Relaxed surfaces of NiPb15S32 (C2)

Miller indices refer to the conventional cell with roughly a = 15.2 Å, b = 17.3 Å, c = 11.5 Å, beta = 131.5°. A slab's termination, or an adsorbate's site, needn't be the most stable one. Unless it was free, the lattice is the bulk crystal's, which may come from another functional.

A (22-1) slab (2 Ni, 30 Pb and 64 S atoms), relaxed in r2SCAN with the first 47 atoms held:
96
Lattice="11.5641 0 0 -0.0266 17.3355 0 0 0 24.3766" pbc="T T F"
S 1.85 1.748 9.807
S 7.133 2.198 10.042
S 7.149 10.834 10.022
S 1.342 10.817 10.083
Pb 10.602 4.359 10.566
Pb 10.641 13.027 10.612
Pb 10.936 17.321 10.646
Pb 4.941 4.359 10.665
S 2.183 5.427 10.691
S 8.004 5.505 10.716
S 2.159 7.508 10.739
S 7.966 7.573 10.723
Pb 4.922 13.028 10.672
S 2.168 14.153 10.657
S 7.911 14.176 10.703
S 2.119 16.232 10.655
S 8.018 16.248 10.766
Pb 5.26 0.026 10.939
Pb 5.154 8.693 10.86
Pb 10.727 8.733 10.905
S 3.071 2.224 11.424
S 8.723 2.235 11.382
S 2.908 10.867 11.45
S 8.718 10.888 11.379
S 4.63 15.191 12.928
S 10.454 15.24 12.927
S 4.628 6.556 12.96
Pb 2.428 4.364 13.483
S 10.267 6.974 13.456
Pb 2.455 13.032 13.517
Pb 8.287 12.972 13.498
S 11.245 1.216 13.632
S 5.421 3.216 13.618
Pb 8.238 4.424 13.569
S 11.145 9.827 13.618
Pb 2.695 0.02 13.732
S 5.503 1.143 13.717
S 11.198 3.297 13.659
Pb 2.707 8.71 13.703
S 5.438 9.818 13.659
S 5.433 11.887 13.694
S 11.151 11.906 13.663
Pb 8.556 0.031 13.774
S 6.204 6.506 14.31
S 0.475 15.195 14.271
S 6.193 15.159 14.301
S 0.485 6.503 14.423
S 9.454 6.506 7.381
S 3.702 6.56 7.397
S 9.402 15.173 7.406
S 4.347 1.162 7.777
S 3.639 15.651 7.775
S 10.298 1.167 8.047
S 4.491 3.218 8.043
Pb 2.014 4.412 7.975
Pb 7.658 4.444 8
Pb 7.765 8.65 8.035
S 10.22 11.887 7.993
Pb 7.672 13.037 7.994
Pb 1.898 13.301 8.038
Pb 7.766 0.012 8.064
S 10.252 3.23 8.051
Pb 1.958 8.709 8.129
S 10.289 9.822 8.129
S 4.466 9.903 8.089
S 4.428 11.978 8.057
S 5.331 6.539 8.689
S 11.045 6.521 8.72
S 11.042 15.204 8.677
S 5.374 15.186 8.813
Ni 2.927 0.03 8.957
Ni 9.539 8.706 14.617
S 8.513 10.452 15.508
S 2.296 2.196 15.647
S 8.077 2.204 15.658
S 2.249 10.869 15.66
S 3.037 5.516 16.209
Pb 5.851 8.711 16.203
Pb 11.5 0.142 16.306
Pb 5.547 4.373 16.288
S 8.851 5.497 16.295
S 8.853 7.561 16.349
Pb 5.532 12.969 16.316
Pb 11.422 13.042 16.315
S 3.088 14.149 16.263
S 8.888 14.11 16.258
Pb 5.734 0.093 16.355
Pb 11.389 4.353 16.36
S 3.234 7.574 16.369
Pb 0.098 8.833 16.424
S 3.161 16.216 16.352
S 8.931 16.181 16.361
S 3.905 2.164 16.961
S 9.678 2.181 16.981
S 3.873 10.804 16.956
S 9.775 10.881 17.102

A (100) slab (2 Ni, 30 Pb and 64 S atoms), relaxed in r2SCAN:
96
Lattice="11.4754 0 0 0 17.5346 0 0 0 27.1109" pbc="T T F"
S 0.602 15.365 7.285
S 0.431 6.588 7.368
Pb 2.111 13.255 7.851
S 11.221 9.848 7.969
Pb 2.174 8.51 8.084
S 11.15 11.917 8.131
S 5.46 12.485 8.054
Pb 8.254 13.092 8.183
Pb 8.409 8.593 8.288
S 5.314 10.496 8.602
S 10.495 15.119 8.588
S 10.368 6.647 8.737
S 8.66 2.105 9.877
S 8.547 10.917 9.998
S 2.895 2.179 10.112
S 2.881 10.836 10.121
Pb 10.475 17.253 10.361
Pb 10.313 4.289 10.548
S 2.235 14.247 10.546
S 2.125 16.318 10.626
Pb 4.766 0.152 10.725
Pb 4.504 4.409 10.693
S 1.961 5.513 10.688
S 7.772 5.51 10.729
S 2.188 7.574 10.707
S 7.981 14.191 10.73
S 7.863 16.263 10.669
S 7.888 7.582 10.807
Ni 4.946 10.481 10.779
Pb 10.915 13.104 10.816
Pb 10.882 8.56 10.902
Pb 4.988 13.239 10.873
S 7.156 2.122 11.32
S 7.027 10.79 11.416
S 1.308 2.189 11.463
S 1.385 10.911 11.588
S 11.017 15.493 12.704
S 5.363 15.517 12.836
S 5.248 6.544 12.922
S 11.002 6.484 12.904
S 4.552 10.123 12.953
S 4.593 1.17 13.297
S 4.536 3.254 13.291
Pb 7.275 4.439 13.344
Pb 1.573 4.306 13.431
Pb 1.569 17.474 13.385
S 10.333 3.33 13.496
Pb 7.594 17.495 13.464
Pb 7.232 8.727 13.647
S 4.492 12.098 13.615
Pb 1.781 8.707 13.726
Pb 1.776 13.073 13.68
S 10.232 9.937 13.814
S 10.289 12.021 13.819
Pb 7.55 13.206 13.767
S 10.273 1.356 14.157
S 3.823 15.251 14.207
S 9.578 15.311 14.189
S 9.462 6.749 14.275
S 3.808 6.726 14.407
S 1.965 2.143 15.522
S 2.042 10.956 15.648
S 7.798 2.023 15.695
S 7.669 10.889 15.791
Pb 9.837 4.472 16.238
Pb 3.943 17.328 16.209
Ni 9.879 1.714 16.332
Pb 3.91 4.337 16.295
S 6.937 16.349 16.304
S 6.844 5.423 16.381
S 6.962 7.496 16.442
Pb 10.059 8.919 16.386
Pb 10.321 13.176 16.418
S 1.389 14.28 16.422
S 7.053 14.277 16.382
S 1.162 16.341 16.404
S 1.225 7.551 16.485
S 1.114 5.48 16.565
Pb 4.512 13.056 16.563
Pb 4.35 8.486 16.749
S 0.469 2.069 16.99
S 0.455 10.946 16.999
S 6.279 2.149 17.113
S 6.165 10.872 17.233
S 4.457 15.414 18.374
S 9.511 1.729 18.509
S 4.33 6.352 18.523
Pb 6.417 17.36 18.823
Pb 6.571 4.325 18.928
S 3.675 3.15 18.98
Pb 1.176 17.278 19.027
S 3.604 1.08 19.142
S 9.365 3.718 19.056
Pb 1.239 4.487 19.26
S 2.919 15.356 19.743
S 2.747 6.598 19.825

A (22-1) slab (2 Ni, 30 Pb and 64 S atoms), relaxed in r2SCAN with the first 30 atoms held:
96
Lattice="11.5641 0 0 -0.0266 17.3355 0 0 0 25.8554" pbc="T T F"
Pb 5.26 0.026 10.939
Pb 10.727 8.733 10.905
S 3.071 2.224 11.424
S 8.723 2.235 11.382
S 2.908 10.867 11.45
S 8.718 10.888 11.379
S 4.63 15.191 12.928
S 10.454 15.24 12.927
S 4.628 6.556 12.96
Pb 2.428 4.364 13.483
S 10.267 6.974 13.456
Pb 2.455 13.032 13.517
Pb 8.287 12.972 13.498
S 11.245 1.216 13.632
S 5.421 3.216 13.618
Pb 8.238 4.424 13.569
S 11.145 9.827 13.618
Pb 2.695 0.02 13.732
S 5.503 1.143 13.717
S 11.198 3.297 13.659
Pb 2.707 8.71 13.703
S 5.438 9.818 13.659
S 5.433 11.887 13.694
S 11.151 11.906 13.663
Pb 8.556 0.031 13.774
S 6.204 6.506 14.31
S 0.475 15.195 14.271
S 6.193 15.159 14.301
S 0.485 6.503 14.423
Ni 9.576 8.7 14.663
S 3.605 6.609 7.196
S 9.524 15.216 7.263
S 3.675 15.694 7.701
S 4.459 1.191 7.804
Pb 1.675 4.662 7.848
Pb 7.787 13.112 7.867
Pb 1.969 13.357 7.924
Pb 7.831 -0.001 7.955
S 10.341 1.226 7.985
S 4.57 3.243 8.012
S 10.248 3.295 8.002
Pb 7.425 4.267 8.024
S 4.499 9.908 7.997
S 10.304 11.886 7.965
S 4.512 11.986 8.029
Pb 1.664 8.553 8.057
Pb 7.6 8.851 8.088
S 10.257 9.812 8.092
S 11.151 6.49 8.337
S 5.186 6.532 8.536
S 11.105 15.224 8.609
S 5.384 15.197 8.757
Ni 2.965 0.071 8.903
S 1.881 1.784 9.783
S 7.191 2.246 9.987
S 7.212 10.894 9.953
S 1.337 10.827 10.088
Pb 10.65 4.676 10.395
S 2.217 5.438 10.516
S 7.913 5.563 10.495
S 2.213 14.164 10.532
S 7.961 14.2 10.491
Pb 10.967 0.12 10.563
Pb 4.905 4.353 10.64
S 2.177 7.506 10.615
S 7.902 7.628 10.553
Pb 4.925 8.708 10.635
Pb 4.966 13.013 10.623
Pb 10.758 13.014 10.577
S 2.143 16.248 10.574
S 8.072 16.272 10.558
S 8.514 10.443 15.469
S 2.337 2.216 15.615
S 8.097 2.227 15.638
S 2.32 10.905 15.574
S 3.056 5.52 16.168
S 8.808 5.517 16.237
Pb 5.89 8.761 16.163
S 8.897 14.116 16.218
S 3.095 14.164 16.223
Pb 11.469 0.271 16.295
Pb 5.582 4.386 16.283
S 3.243 7.569 16.328
S 8.795 7.561 16.321
Pb 11.389 12.883 16.323
Pb 5.552 13.004 16.317
S 3.178 16.228 16.328
S 8.93 16.185 16.321
Pb 5.746 0.099 16.358
Pb 11.476 4.674 16.734
S 3.936 2.163 16.931
Pb 0.129 8.354 16.914
S 3.901 10.838 16.902
S 9.602 2.188 17.046
S 9.571 10.949 17.155
S 0.034 6.485 18.602

A (010) slab (2 Ni, 30 Pb and 64 S atoms), relaxed in r2SCAN with the first 51 atoms held:
96
Lattice="11.5022 0 0 -1.5882 11.365 0 0 0 32.1093" pbc="T T F"
Pb 5.751 0 11.516
Pb -0.794 5.682 11.569
Pb 2.483 2.863 11.876
Pb 4.957 5.682 11.877
Pb 7.431 8.502 11.876
Pb 0 0 11.999
S 5.3 2.818 12.845
S -0.39 2.86 12.836
S 4.614 8.547 12.845
S 10.304 8.505 12.836
S 7.833 0.64 13.872
S 2.839 4.958 13.919
S 8.655 5.072 13.941
S 1.259 6.293 13.941
S 7.075 6.407 13.919
S 2.081 10.725 13.872
S 2.119 0.737 13.996
S 7.795 10.628 13.996
S 5.343 2.788 14.921
S -0.402 2.899 14.916
S 10.316 8.466 14.916
S 4.571 8.577 14.921
Pb -0.794 5.682 15.811
Pb 5.751 0 15.881
Pb 8.153 2.845 15.977
Pb 1.761 8.52 15.977
Pb 2.621 2.944 16.132
Pb 7.293 8.421 16.132
Pb 0 0 16.347
S 2.85 0.035 17.251
S 7.064 11.33 17.251
S 7.155 5.579 17.445
S 2.759 5.786 17.445
Ni 4.957 5.682 17.71
S 4.615 3.574 18.219
S 5.299 7.791 18.219
S 0.33 2.181 18.294
S 6.203 2.232 18.255
S 10.227 3.508 18.278
S -0.314 7.857 18.278
S 3.711 9.133 18.255
S 9.584 9.184 18.294
S 2.896 0.015 19.329
S 7.018 11.35 19.329
S 7.794 5.593 19.425
S 2.12 5.772 19.425
Pb 5.751 0 20.337
Pb -0.794 5.682 20.283
Pb 8.226 2.838 20.351
Pb 1.688 8.527 20.351
Pb 0 0 20.645
Pb 8.424 2.927 7.799
Pb 4.957 5.682 7.785
Pb 1.49 8.438 7.799
S 7.739 5.57 8.507
S 2.175 5.795 8.507
S 9.311 0.13 8.787
S 0.603 11.235 8.787
Ni 0 0 9.057
S 0.432 2.132 9.226
S 9.482 9.233 9.226
S 6.304 2.255 9.493
S 4.709 3.587 9.536
S 5.205 7.778 9.536
S 3.61 9.11 9.493
S 10.309 3.394 9.634
S -0.395 7.971 9.634
S 2.075 5.702 10.577
S 7.839 5.663 10.577
S 8.656 0.102 10.751
S 1.258 11.263 10.751
Pb 8.258 2.822 11.709
Pb 1.656 8.543 11.709
Pb 2.463 2.841 20.52
Pb 7.451 8.524 20.52
Pb 4.957 5.682 20.756
S -0.329 2.85 21.602
S 5.306 2.816 21.589
S 4.608 8.549 21.589
S 10.243 8.515 21.602
S 7.739 0.596 22.642
S 8.71 5.11 22.625
S 1.204 6.255 22.625
S 2.175 10.769 22.642
S 2.194 0.755 22.673
S 7.72 10.61 22.673
S 2.774 4.909 22.776
S 7.14 6.456 22.776
S 5.201 2.723 23.659
S -0.265 2.948 23.672
S 10.179 8.417 23.672
S 4.713 8.642 23.659
Pb 5.751 0 24.414
Pb -0.794 5.682 24.395
Pb 2.453 2.798 24.493
Pb 7.461 8.566 24.493

A (20-1) slab (2 Ni, 30 Pb and 64 S atoms), relaxed in r2SCAN with the first 33 atoms held:
96
Lattice="12.3287 0 0 -0.1408 12.3279 0 0 0 29.5071" pbc="T T F"
Pb 12.181 12.291 12.719
Pb 6.021 0.155 12.89
Pb 9.331 2.991 12.87
Pb 2.84 3.299 12.89
Pb 12.153 6.281 12.89
Pb 3.081 9.139 12.909
Pb 8.984 9.414 12.89
Pb 6.144 6.184 13.06
S 10.052 0.704 14.714
S 0.713 2.42 14.735
S 2.319 5.432 14.697
S 3.758 6.918 14.724
S 6.799 8.57 14.727
S 5.287 9.992 14.722
S 8.366 11.646 14.738
S 3.848 0.808 14.847
S 11.538 3.857 14.756
S 8.396 5.493 14.844
S 0.63 8.529 14.751
S 11.514 10.025 14.765
S 2.255 11.645 14.797
S 6.916 2.281 14.868
S 9.884 6.947 14.872
S 5.841 4.01 15.297
Pb 9.016 9.309 16.613
Pb 6.076 0.114 16.665
Pb 9.417 2.903 16.66
Pb 3.007 3.231 16.707
Ni 7.244 5.052 16.66
Pb 12.169 6.277 16.656
Pb 3.096 9.153 16.66
Pb 0.04 12.174 16.66
S 8.27 6.467 18.023
S 6.768 2.43 7.347
S 1.972 11.799 7.336
S 3.751 0.741 7.385
S 5.314 3.917 7.412
S 8.412 5.529 7.414
S 9.915 6.956 7.445
S 0.671 8.394 7.416
S 11.928 10.132 7.774
Pb 6.009 0.158 8.915
Pb 3.169 2.974 8.907
Pb 8.934 3.22 8.956
Pb 12.084 6.246 9.016
Pb 2.803 9.272 9.03
Pb 6.189 6.079 9.056
Pb 9.391 9.231 9.095
Ni 0.928 11.262 9.156
S 2.162 0.324 10.512
S 5.344 2.318 10.689
S 6.777 3.825 10.751
S 11.472 8.452 10.799
S 3.783 11.592 10.836
S 9.875 5.473 10.925
S 8.379 6.92 10.915
S 0.571 9.968 10.886
S 2.244 6.945 11.014
S 8.463 0.773 11.093
S 3.709 5.465 11.054
S 9.813 11.645 11.08
S 11.574 2.354 11.19
S 0.678 3.843 11.244
S 5.369 8.469 11.238
S 6.713 10.051 11.21
S 5.356 2.377 18.333
S 11.422 8.493 18.283
S 0.617 9.909 18.32
S 6.833 3.823 18.414
S 2.362 0.736 18.527
S 9.991 5.368 18.457
S 3.675 11.571 18.531
S 8.553 0.772 18.662
S 3.692 5.385 18.668
S 2.294 6.92 18.679
S 5.312 8.555 18.744
S 9.837 11.583 18.655
S 11.6 2.321 18.834
S 0.728 3.794 18.818
S 6.83 9.964 18.781
Pb 6.014 6.27 20.251
Pb 12.31 0.115 20.495
Pb 0.09 6.038 20.543
Pb 6.099 12.159 20.48
Pb 9.446 2.914 20.648
Pb 2.913 3.261 20.659
Pb 3.209 9.063 20.663
Pb 8.971 9.465 20.67
S 3.881 6.795 22.123
S 6.808 8.479 22.088
S 5.381 9.993 22.141
S 10.063 0.675 22.162
S 0.734 2.307 22.153
S 11.627 3.814 22.154
S 2.267 5.499 22.186
S 8.365 11.643 22.168
